Relaxed structures: P42/nmc ZrO2(001) on Ia-3 In2O3(100)

8 cells of ZrO2(001) on 1 of In2O3(100), with [1-10] along [001]; the film is strained by −0.2% and −0.2% in the plane and +0.3% along its normal. The learned potential PET-MAD placed the film on the substrate, for up to three pairs of terminations. DFT then relaxed up to 6 Å on each side of the interface, with the rest of the substrate held and the rest of the film rigid, and the same atoms of each slab alone.

The interface (64 In, 208 O and 56 Zr atoms), relaxed in r2SCAN+rVV10:
328
Lattice="10.1503 0 0 0 10.1503 0 0 0 53.76" pbc="T T F"
O 6.409 3.886 6.598
O 8.836 6.259 6.597
In 5.575 2.577 7.806
In 7.619 5.078 7.83
In 9.663 7.572 7.807
In 2.544 0 8.359
O 3.721 1.761 8.5
O 1.368 8.387 8.498
O 8.963 3.626 8.841
O 6.267 6.527 8.838
O 6.556 1.081 8.865
O 8.681 9.07 8.861
O 1.162 1.143 9.345
O 6.185 3.774 9.448
O 9.039 6.376 9.445
O 3.92 9.009 9.35
In 7.704 2.471 10.11
In 7.526 7.684 10.108
In 5.189 0.315 10.212
In 10.041 9.839 10.211
In 2.545 2.448 10.262
In 9.93 4.764 10.293
In 5.3 5.39 10.29
In 2.536 7.704 10.262
O 3.901 3.886 11.125
O 1.177 6.267 11.127
O 9.044 1.218 11.211
O 6.186 8.935 11.212
O 3.561 1.08 11.517
O 1.169 3.529 11.465
O 3.909 6.622 11.465
O 1.516 9.072 11.517
O 8.54 3.906 11.644
O 6.691 6.246 11.643
O 6.309 1.545 11.669
O 8.921 8.608 11.668
In 7.613 0.001 12.428
In 2.538 5.075 12.373
In 4.769 2.532 12.731
In 9.796 2.534 12.748
In 0.306 7.62 12.732
In 5.43 7.617 12.747
In 2.538 0 13.091
In 7.613 5.076 13.121
O 1.201 1.568 13.849
O 6.276 3.507 13.849
O 8.949 6.643 13.849
O 3.874 8.582 13.849
O 8.582 1.111 13.939
O 3.507 3.964 13.939
O 1.568 6.186 13.939
O 6.643 9.04 13.939
O 3.964 1.201 14.306
O 9.04 3.874 14.306
O 6.186 6.276 14.306
O 1.111 8.949 14.306
In 0 0.34 15.276
In 2.538 2.538 15.276
In 7.613 2.538 15.276
In 5.075 4.735 15.276
In 0 5.415 15.276
In 2.538 7.613 15.276
In 7.613 7.613 15.276
In 5.075 9.81 15.276
O 6.186 1.201 16.246
O 1.111 3.874 16.246
O 3.964 6.276 16.246
O 9.04 8.949 16.246
O 1.568 1.111 16.613
O 6.643 3.964 16.613
O 8.582 6.186 16.613
O 3.507 9.04 16.613
O 8.949 1.568 16.703
O 3.874 3.507 16.703
O 1.201 6.643 16.703
O 6.276 8.582 16.703
In 7.613 0 17.473
In 2.538 5.075 17.473
In 0.34 2.538 17.814
In 5.415 2.538 17.814
In 4.735 7.613 17.814
In 9.81 7.613 17.814
In 2.538 0 18.154
In 7.613 5.075 18.154
O 3.874 1.568 18.924
O 8.949 3.507 18.924
O 6.276 6.643 18.924
O 1.201 8.582 18.924
O 6.643 1.111 19.015
O 1.568 3.964 19.015
O 3.507 6.186 19.015
O 8.582 9.04 19.015
O 1.111 1.201 19.382
O 6.186 3.874 19.382
O 9.04 6.276 19.382
O 3.964 8.949 19.382
In 5.075 0.34 20.351
In 2.538 2.538 20.351
In 7.613 2.538 20.351
In 0 4.735 20.351
In 5.075 5.415 20.351
In 2.538 7.613 20.351
In 7.613 7.613 20.351
In 0 9.81 20.351
O 9.04 1.201 21.321
O 3.964 3.874 21.321
O 1.111 6.276 21.321
O 6.186 8.949 21.321
O 3.507 1.111 21.688
O 8.582 3.964 21.688
O 6.643 6.186 21.688
O 1.568 9.04 21.688
O 6.276 1.568 21.778
O 1.201 3.507 21.778
O 3.874 6.643 21.778
O 8.949 8.582 21.778
In 7.612 0 22.534
In 2.537 5.075 22.499
In 4.72 2.523 22.891
In 9.835 2.526 22.896
In 0.353 7.627 22.89
In 5.389 7.624 22.896
In 2.537 0 23.222
In 7.612 5.075 23.274
O 1.226 1.564 23.96
O 3.459 3.926 23.998
O 1.614 6.224 23.998
O 3.847 8.586 23.96
O 8.636 1.088 24.061
O 6.587 9.062 24.061
O 6.256 3.511 24.163
O 8.967 6.638 24.162
O 3.982 1.2 24.418
O 1.09 8.95 24.418
O 8.98 3.876 24.523
O 6.242 6.273 24.523
In 4.888 4.771 25.319
In 0.183 5.379 25.319
In 7.592 2.353 25.382
In 7.63 7.797 25.381
In 0.055 0.314 25.458
In 2.591 2.452 25.493
In 2.48 7.698 25.493
In 5.016 9.835 25.458
O 6.305 1.051 26.335
O 1.095 3.827 26.349
O 3.975 6.323 26.348
O 8.916 9.099 26.335
O 1.487 1.129 26.72
O 3.888 3.6 26.734
O 1.183 6.551 26.733
O 3.583 9.021 26.721
O 8.807 1.718 27.036
O 6.412 8.431 27.035
In 2.534 5.075 27.545
In 7.61 -0.001 27.663
In 0.37 2.505 27.866
In 4.699 7.644 27.866
O 1.46 3.941 29.082
O 3.61 6.207 29.08
O 6.549 1.021 29.436
O 8.905 3.6 29.415
O 6.314 6.548 29.414
O 8.669 9.126 29.436
O 1.063 1.327 29.568
O 4.122 3.589 29.627
O 0.945 6.556 29.626
O 4.005 8.819 29.569
Zr 0.065 4.936 30.422
Zr 5.001 5.21 30.419
Zr 7.582 2.515 30.492
Zr 2.549 2.723 30.473
Zr 2.517 7.42 30.472
Zr 7.636 7.63 30.493
Zr 5.078 0.012 30.569
Zr 10.139 10.134 30.569
O 6.381 3.893 31.325
O 8.843 6.261 31.336
O 3.707 1.239 31.376
O 1.367 8.91 31.366
O 8.795 1.219 31.472
O 6.427 8.932 31.467
O 1.257 3.808 31.652
O 3.805 6.33 31.652
O 6.288 1.302 32.091
O 8.859 3.746 32.073
O 3.752 3.788 32.13
O 1.31 6.351 32.129
O 6.355 6.4 32.073
O 8.93 8.845 32.092
O 1.156 1.202 32.157
O 3.91 8.937 32.157
Zr 7.594 5.06 33.021
Zr 5.024 2.543 33.117
Zr 0.01 7.57 33.115
Zr 2.521 10.133 33.064
Zr 7.598 10.138 33.093
Zr 10.139 2.538 33.152
Zr 2.52 5.06 33.178
Zr 5.052 7.582 33.157
O 8.856 1.242 34.138
O 3.779 1.263 34.106
O 6.32 3.809 34.072
O 8.872 6.309 34.077
O 1.268 8.85 34.1
O 6.343 8.878 34.135
O 1.253 3.785 34.21
O 3.792 6.331 34.211
O 1.256 1.245 34.717
O 6.318 1.266 34.692
O 3.799 3.786 34.705
O 8.859 3.788 34.693
O 1.244 6.328 34.704
O 6.333 6.329 34.693
O 8.878 8.849 34.692
O 3.791 8.867 34.717
Zr 2.52 2.522 35.727
Zr 7.595 2.522 35.727
Zr 5.057 5.059 35.727
Zr 10.133 5.059 35.727
Zr 2.52 7.597 35.727
Zr 7.595 7.597 35.727
Zr 5.057 10.134 35.727
Zr 10.133 10.134 35.727
O 3.79 1.254 36.769
O 8.865 1.254 36.769
O 1.252 3.792 36.769
O 6.327 3.792 36.769
O 3.79 6.329 36.769
O 8.865 6.329 36.769
O 1.252 8.867 36.769
O 6.327 8.867 36.769
O 1.253 1.253 37.292
O 6.328 1.253 37.292
O 3.791 3.791 37.292
O 8.866 3.791 37.292
O 1.253 6.328 37.292
O 6.328 6.328 37.292
O 3.791 8.866 37.292
O 8.866 8.866 37.292
Zr 5.058 2.522 38.334
Zr 10.133 2.522 38.334
Zr 2.521 5.059 38.334
Zr 7.596 5.059 38.334
Zr 5.058 7.597 38.334
Zr 10.133 7.597 38.334
Zr 2.521 10.135 38.334
Zr 7.596 10.135 38.334
O 3.79 1.253 39.377
O 8.866 1.253 39.377
O 1.253 3.791 39.377
O 6.328 3.791 39.377
O 3.79 6.328 39.377
O 8.866 6.328 39.377
O 1.253 8.866 39.377
O 6.328 8.866 39.377
O 1.251 1.253 39.899
O 6.326 1.253 39.899
O 3.788 3.79 39.899
O 8.864 3.79 39.899
O 1.251 6.328 39.899
O 6.326 6.328 39.899
O 3.788 8.866 39.899
O 8.864 8.866 39.899
Zr 2.52 2.522 40.941
Zr 7.595 2.522 40.941
Zr 5.057 5.059 40.941
Zr 10.133 5.059 40.941
Zr 2.52 7.597 40.941
Zr 7.595 7.597 40.941
Zr 5.057 10.134 40.941
Zr 10.133 10.134 40.941
O 3.795 1.26 41.951
O 8.87 1.26 41.951
O 1.257 3.797 41.951
O 6.333 3.797 41.951
O 3.795 6.335 41.951
O 8.87 6.335 41.951
O 1.257 8.873 41.951
O 6.333 8.873 41.951
O 1.257 1.254 42.556
O 6.332 1.254 42.556
O 3.795 3.791 42.556
O 8.87 3.791 42.556
O 1.257 6.329 42.556
O 6.332 6.329 42.556
O 3.795 8.866 42.556
O 8.87 8.866 42.556
Zr 5.051 2.514 43.563
Zr 10.126 2.514 43.563
Zr 2.514 5.052 43.563
Zr 7.589 5.052 43.563
Zr 5.051 7.589 43.563
Zr 10.126 7.589 43.563
Zr 2.514 10.127 43.563
Zr 7.589 10.127 43.563
O 3.795 1.236 44.536
O 8.87 1.236 44.536
O 1.258 3.774 44.536
O 6.333 3.774 44.536
O 3.795 6.311 44.536
O 8.87 6.311 44.536
O 1.258 8.849 44.536
O 6.333 8.849 44.536
O 1.26 1.232 45.267
O 6.335 1.232 45.267
O 3.798 3.77 45.267
O 8.873 3.77 45.267
O 1.26 6.308 45.267
O 6.335 6.308 45.267
O 3.798 8.845 45.267
O 8.873 8.845 45.267
Zr 2.528 2.502 46.207
Zr 7.603 2.502 46.207
Zr 5.065 5.04 46.207
Zr 10.14 5.04 46.207
Zr 2.528 7.577 46.207
Zr 7.603 7.577 46.207
Zr 5.065 10.115 46.207
Zr 10.14 10.115 46.207
O 3.797 1.236 47.156
O 8.873 1.236 47.156
O 1.26 3.773 47.156
O 6.335 3.773 47.156
O 3.797 6.311 47.156
O 8.873 6.311 47.156
O 1.26 8.849 47.156
O 6.335 8.849 47.156

The strained slab of P42/nmc ZrO2(001) alone (112 O and 56 Zr atoms), relaxed in r2SCAN+rVV10:
168
Lattice="10.1503 0 0 0 10.1503 0 0 0 30.72" pbc="T T F"
O 6.302 1.235 6.543
O 1.588 1.595 6.531
O 8.842 3.77 6.543
O 4.125 4.132 6.531
O 1.227 6.31 6.543
O 6.66 6.671 6.531
O 3.764 8.847 6.542
O 9.198 9.208 6.532
Zr 0.341 0.349 7.46
Zr 7.546 2.477 7.479
Zr 2.879 2.885 7.46
Zr 10.084 5.015 7.479
Zr 5.415 5.423 7.46
Zr 2.471 7.553 7.479
Zr 7.953 7.961 7.461
Zr 5.008 10.09 7.478
O 3.958 1.427 8.396
O 9.033 1.426 8.396
O 1.422 3.966 8.394
O 6.498 3.967 8.393
O 3.957 6.502 8.396
O 9.032 6.501 8.395
O 1.419 9.04 8.395
O 6.495 9.041 8.395
O 1.33 1.336 9.191
O 6.519 1.452 9.197
O 3.868 3.873 9.191
O 9.057 3.987 9.197
O 6.405 6.412 9.191
O 1.443 6.525 9.197
O 8.94 8.947 9.192
O 3.98 9.061 9.196
Zr 5.054 2.517 10.153
Zr 10.124 2.522 10.153
Zr 2.512 5.061 10.151
Zr 7.593 5.055 10.151
Zr 5.049 7.598 10.153
Zr 10.129 7.593 10.153
Zr 2.517 10.13 10.152
Zr 7.586 10.136 10.152
O 3.792 1.264 11.154
O 8.869 1.262 11.154
O 1.258 3.8 11.153
O 6.331 3.803 11.153
O 3.794 6.337 11.154
O 8.867 6.339 11.154
O 1.255 8.878 11.154
O 6.331 8.876 11.154
O 6.317 1.252 11.75
O 8.857 3.788 11.75
O 1.243 6.326 11.75
O 3.781 8.863 11.749
O 1.248 1.257 11.753
O 3.787 3.793 11.753
O 6.323 6.332 11.753
O 8.861 8.868 11.753
Zr 2.515 2.52 12.767
Zr 7.59 2.52 12.767
Zr 5.053 5.058 12.767
Zr 10.128 5.058 12.767
Zr 2.515 7.596 12.767
Zr 7.59 7.596 12.767
Zr 5.053 10.133 12.767
Zr 10.128 10.133 12.767
O 3.785 1.253 13.809
O 8.86 1.253 13.809
O 1.247 3.791 13.809
O 6.322 3.791 13.809
O 3.785 6.328 13.809
O 8.86 6.328 13.809
O 1.247 8.866 13.809
O 6.322 8.866 13.809
O 1.248 1.252 14.332
O 6.323 1.252 14.332
O 3.786 3.79 14.332
O 8.861 3.79 14.332
O 1.248 6.327 14.332
O 6.323 6.327 14.332
O 3.786 8.865 14.332
O 8.861 8.865 14.332
Zr 5.053 2.521 15.375
Zr 10.128 2.521 15.375
Zr 2.516 5.058 15.375
Zr 7.591 5.058 15.375
Zr 5.053 7.596 15.375
Zr 10.128 7.596 15.375
Zr 2.516 10.133 15.375
Zr 7.591 10.133 15.375
O 3.786 1.252 16.418
O 8.861 1.252 16.418
O 1.248 3.79 16.418
O 6.323 3.79 16.418
O 3.786 6.327 16.418
O 8.861 6.327 16.418
O 1.248 8.865 16.418
O 6.323 8.865 16.418
O 1.246 1.252 16.939
O 6.321 1.252 16.939
O 3.783 3.789 16.939
O 8.859 3.789 16.939
O 1.246 6.327 16.939
O 6.321 6.327 16.939
O 3.783 8.864 16.939
O 8.859 8.864 16.939
Zr 2.515 2.52 17.982
Zr 7.59 2.52 17.982
Zr 5.053 5.058 17.982
Zr 10.128 5.058 17.982
Zr 2.515 7.596 17.982
Zr 7.59 7.596 17.982
Zr 5.053 10.133 17.982
Zr 10.128 10.133 17.982
O 3.79 1.259 18.991
O 8.865 1.259 18.991
O 1.252 3.796 18.991
O 6.328 3.796 18.991
O 3.79 6.334 18.991
O 8.865 6.334 18.991
O 1.252 8.871 18.991
O 6.328 8.871 18.991
O 1.252 1.252 19.597
O 6.327 1.252 19.597
O 3.79 3.79 19.597
O 8.865 3.79 19.597
O 1.252 6.328 19.597
O 6.327 6.328 19.597
O 3.79 8.865 19.597
O 8.865 8.865 19.597
Zr 5.046 2.513 20.604
Zr 10.121 2.513 20.604
Zr 2.509 5.05 20.604
Zr 7.584 5.05 20.604
Zr 5.046 7.588 20.604
Zr 10.121 7.588 20.604
Zr 2.509 10.126 20.604
Zr 7.584 10.126 20.604
O 3.79 1.235 21.576
O 8.865 1.235 21.576
O 1.253 3.773 21.576
O 6.328 3.773 21.576
O 3.79 6.31 21.576
O 8.865 6.31 21.576
O 1.253 8.848 21.576
O 6.328 8.848 21.576
O 1.255 1.231 22.308
O 6.33 1.231 22.308
O 3.793 3.769 22.308
O 8.868 3.769 22.308
O 1.255 6.306 22.308
O 6.33 6.306 22.308
O 3.793 8.844 22.308
O 8.868 8.844 22.308
Zr 2.523 2.501 23.247
Zr 7.598 2.501 23.247
Zr 5.06 5.039 23.247
Zr 10.136 5.039 23.247
Zr 2.523 7.576 23.247
Zr 7.598 7.576 23.247
Zr 5.06 10.114 23.247
Zr 10.136 10.114 23.247
O 3.792 1.235 24.197
O 8.868 1.235 24.197
O 1.255 3.772 24.197
O 6.33 3.772 24.197
O 3.792 6.31 24.197
O 8.868 6.31 24.197
O 1.255 8.848 24.197
O 6.33 8.848 24.197

The interface (64 In, 208 O and 56 Zr atoms), relaxed in r2SCAN+rVV10:
328
Lattice="10.1503 0 0 0 10.1503 0 0 0 53.76" pbc="T T F"
O 9.063 6.175 6.653
In 9.81 7.582 7.861
In 8.007 5.124 8.07
In 4.911 7.549 8.179
O 1.586 8.314 8.305
In 2.464 0.05 8.393
O 6.762 7.004 8.413
O 3.758 1.6 8.758
O 9.254 3.575 8.868
O 8.887 9.05 8.949
O 6.848 0.972 8.952
O 3.711 6.112 8.959
O 6.502 4.15 9.142
O 4.014 9.008 9.26
O 1.096 1.173 9.403
O 9.12 6.37 9.532
In 7.719 2.528 9.979
In 5.231 0.528 10.094
In 2.558 7.486 10.207
In 2.567 2.405 10.324
In 5.186 5.231 10.292
In 7.685 7.775 10.256
In 10.044 4.728 10.404
In 10.078 9.917 10.378
O 3.969 3.799 11.195
O 1.167 6.225 11.215
O 6.163 8.992 11.174
O 9.011 1.278 11.267
O 6.661 6.248 11.512
O 1.588 8.976 11.459
O 3.58 1.018 11.574
O 6.303 1.668 11.635
O 1.238 3.496 11.567
O 8.538 3.937 11.638
O 3.912 6.586 11.66
O 8.939 8.676 11.792
In 7.537 0.091 12.437
In 2.576 5.068 12.446
In 5.429 7.638 12.743
In 4.767 2.494 12.794
In 9.784 2.545 12.793
In 0.34 7.61 12.775
In 7.593 5.089 13.11
In 2.547 10.12 13.1
O 1.201 1.568 13.873
O 6.276 3.507 13.873
O 8.949 6.643 13.873
O 3.874 8.582 13.873
O 8.582 1.111 13.963
O 3.507 3.964 13.963
O 1.568 6.186 13.963
O 6.643 9.04 13.963
O 3.964 1.201 14.33
O 9.04 3.874 14.33
O 6.186 6.276 14.33
O 1.111 8.949 14.33
In 0 0.34 15.3
In 2.538 2.538 15.3
In 7.613 2.538 15.3
In 5.075 4.735 15.3
In 0 5.415 15.3
In 2.538 7.613 15.3
In 7.613 7.613 15.3
In 5.075 9.81 15.3
O 6.186 1.201 16.27
O 1.111 3.874 16.27
O 3.964 6.276 16.27
O 9.04 8.949 16.27
O 1.568 1.111 16.637
O 6.643 3.964 16.637
O 8.582 6.186 16.637
O 3.507 9.04 16.637
O 8.949 1.568 16.727
O 3.874 3.507 16.727
O 1.201 6.643 16.727
O 6.276 8.582 16.727
In 7.613 0 17.497
In 2.538 5.075 17.497
In 0.34 2.538 17.838
In 5.415 2.538 17.838
In 4.735 7.613 17.838
In 9.81 7.613 17.838
In 2.538 0 18.178
In 7.613 5.075 18.178
O 3.874 1.568 18.948
O 8.949 3.507 18.948
O 6.276 6.643 18.948
O 1.201 8.582 18.948
O 6.643 1.111 19.038
O 1.568 3.964 19.038
O 3.507 6.186 19.038
O 8.582 9.04 19.038
O 1.111 1.201 19.405
O 6.186 3.874 19.405
O 9.04 6.276 19.405
O 3.964 8.949 19.405
In 5.075 0.34 20.375
In 2.538 2.538 20.375
In 7.613 2.538 20.375
In 0 4.735 20.375
In 5.075 5.415 20.375
In 2.538 7.613 20.375
In 7.613 7.613 20.375
In 0 9.81 20.375
O 9.04 1.201 21.345
O 3.964 3.874 21.345
O 1.111 6.276 21.345
O 6.186 8.949 21.345
O 3.507 1.111 21.712
O 8.582 3.964 21.712
O 6.643 6.186 21.712
O 1.568 9.04 21.712
O 6.276 1.568 21.802
O 1.201 3.507 21.802
O 3.874 6.643 21.802
O 8.949 8.582 21.802
In 7.588 0.012 22.566
In 2.561 5.069 22.575
In 4.692 2.517 22.914
In 9.828 2.545 22.888
In 0.36 7.59 22.898
In 5.397 7.626 22.921
In 7.611 5.13 23.252
In 2.641 10.054 23.253
O 1.235 1.487 23.882
O 6.219 3.595 23.93
O 3.872 8.49 24.038
O 8.564 1.194 24.146
O 3.454 3.905 24.128
O 1.589 6.184 24.053
O 6.582 9.117 24.106
O 8.924 6.675 24.179
O 1.133 8.869 24.391
O 4.058 1.162 24.49
O 9.016 3.901 24.486
O 6.209 6.312 24.514
In 0.037 0.217 25.242
In 7.468 2.606 25.288
In 0.116 5.4 25.335
In 2.495 2.364 25.427
In 7.558 7.777 25.424
In 5.012 4.785 25.45
In 4.994 9.678 25.647
In 2.496 7.701 25.667
O 8.952 9.131 26.289
O 1.034 3.811 26.413
O 6.447 1.145 26.511
O 3.847 6.166 26.466
O 3.259 9.342 26.648
O 1.163 1.156 26.662
O 6.623 3.928 26.729
O 3.783 3.306 26.826
O 1.009 6.572 26.788
O 6.359 8.522 26.999
In 2.427 5.094 27.466
In 7.701 9.957 27.707
In 5.453 2.555 27.771
In 0.458 2.479 28.015
O 9.043 1.17 28.835
O 1.841 3.783 29.087
O 6.463 1.248 29.34
O 8.811 8.73 29.332
O 9.363 3.76 29.44
O 6.678 6.085 29.442
O 1.923 6.348 29.413
O 4.52 3.459 29.509
O 4.216 8.913 29.48
O 1.529 1.172 29.584
Zr 0.069 9.986 30.217
Zr 8.168 2.415 30.391
Zr 0.659 5.052 30.365
Zr 7.838 7.333 30.433
Zr 2.999 7.702 30.447
Zr 2.776 2.507 30.489
Zr 5.469 4.939 30.518
Zr 5.403 10.071 30.515
O 9.3 6.192 31.24
O 1.524 8.877 31.211
O 4.187 1.232 31.409
O 6.764 3.64 31.356
O 4.239 6.337 31.365
O 6.607 8.675 31.38
O 9.304 1.107 31.481
O 1.636 3.808 31.62
O 6.736 1.107 32.032
O 9.207 3.583 32.044
O 1.676 6.317 32.035
O 9.176 8.745 31.983
O 1.766 1.363 32.138
O 4.194 3.785 32.085
O 6.732 6.188 32.082
O 4.11 8.818 32.097
Zr 5.459 2.423 33
Zr 8.015 4.9 33.035
Zr 0.345 7.539 32.98
Zr 5.437 7.513 33.044
Zr 0.38 2.452 33.106
Zr 2.873 4.99 33.116
Zr 8.005 10.04 33.077
Zr 2.884 10.128 33.074
O 9.258 6.24 33.999
O 1.606 8.803 34.005
O 4.188 1.201 34.081
O 9.254 1.166 34.11
O 6.695 3.708 34.054
O 4.167 6.276 34.077
O 6.697 8.793 34.065
O 1.617 3.722 34.164
O 6.714 1.18 34.636
O 9.226 3.73 34.638
O 1.632 6.256 34.643
O 9.241 8.784 34.625
O 1.643 1.158 34.667
O 4.148 3.739 34.653
O 6.705 6.261 34.655
O 4.153 8.81 34.66
Zr 2.897 2.449 35.67
Zr 7.973 2.449 35.67
Zr 0.36 4.986 35.67
Zr 5.435 4.986 35.67
Zr 2.897 7.524 35.67
Zr 7.973 7.524 35.67
Zr 0.36 10.062 35.67
Zr 5.435 10.062 35.67
O 4.167 1.181 36.713
O 9.243 1.181 36.713
O 1.63 3.719 36.713
O 6.705 3.719 36.713
O 4.167 6.257 36.713
O 9.243 6.257 36.713
O 1.63 8.794 36.713
O 6.705 8.794 36.713
O 1.631 1.181 37.236
O 6.706 1.181 37.236
O 4.168 3.718 37.236
O 9.244 3.718 37.236
O 1.631 6.256 37.236
O 6.706 6.256 37.236
O 4.168 8.793 37.236
O 9.244 8.793 37.236
Zr 0.361 2.449 38.278
Zr 5.436 2.449 38.278
Zr 2.898 4.987 38.278
Zr 7.973 4.987 38.278
Zr 0.361 7.524 38.278
Zr 5.436 7.524 38.278
Zr 2.898 10.062 38.278
Zr 7.973 10.062 38.278
O 4.168 1.18 39.321
O 9.243 1.18 39.321
O 1.631 3.718 39.321
O 6.706 3.718 39.321
O 4.168 6.255 39.321
O 9.243 6.255 39.321
O 1.631 8.793 39.321
O 6.706 8.793 39.321
O 1.629 1.18 39.843
O 6.704 1.18 39.843
O 4.166 3.718 39.843
O 9.241 3.718 39.843
O 1.629 6.255 39.843
O 6.704 6.255 39.843
O 4.166 8.793 39.843
O 9.241 8.793 39.843
Zr 2.897 2.449 40.885
Zr 7.973 2.449 40.885
Zr 0.36 4.986 40.885
Zr 5.435 4.986 40.885
Zr 2.897 7.524 40.885
Zr 7.973 7.524 40.885
Zr 0.36 10.062 40.885
Zr 5.435 10.062 40.885
O 4.173 1.187 41.895
O 9.248 1.187 41.895
O 1.635 3.725 41.895
O 6.71 3.725 41.895
O 4.173 6.262 41.895
O 9.248 6.262 41.895
O 1.635 8.8 41.895
O 6.71 8.8 41.895
O 1.635 1.181 42.5
O 6.71 1.181 42.5
O 4.173 3.718 42.5
O 9.248 3.718 42.5
O 1.635 6.256 42.5
O 6.71 6.256 42.5
O 4.173 8.794 42.5
O 9.248 8.794 42.5
Zr 0.354 2.441 43.507
Zr 5.429 2.441 43.507
Zr 2.891 4.979 43.507
Zr 7.966 4.979 43.507
Zr 0.354 7.516 43.507
Zr 5.429 7.516 43.507
Zr 2.891 10.054 43.507
Zr 7.966 10.054 43.507
O 4.173 1.164 44.479
O 9.248 1.164 44.479
O 1.635 3.701 44.479
O 6.71 3.701 44.479
O 4.173 6.239 44.479
O 9.248 6.239 44.479
O 1.635 8.776 44.479
O 6.71 8.776 44.479
O 1.638 1.16 45.211
O 6.713 1.16 45.211
O 4.175 3.697 45.211
O 9.251 3.697 45.211
O 1.638 6.235 45.211
O 6.713 6.235 45.211
O 4.175 8.772 45.211
O 9.251 8.772 45.211
Zr 2.905 2.429 46.15
Zr 7.981 2.429 46.15
Zr 0.368 4.967 46.15
Zr 5.443 4.967 46.15
Zr 2.905 7.505 46.15
Zr 7.981 7.505 46.15
Zr 0.368 10.042 46.15
Zr 5.443 10.042 46.15
O 4.175 1.163 47.1
O 9.25 1.163 47.1
O 1.638 3.701 47.1
O 6.713 3.701 47.1
O 4.175 6.238 47.1
O 9.25 6.238 47.1
O 1.638 8.776 47.1
O 6.713 8.776 47.1
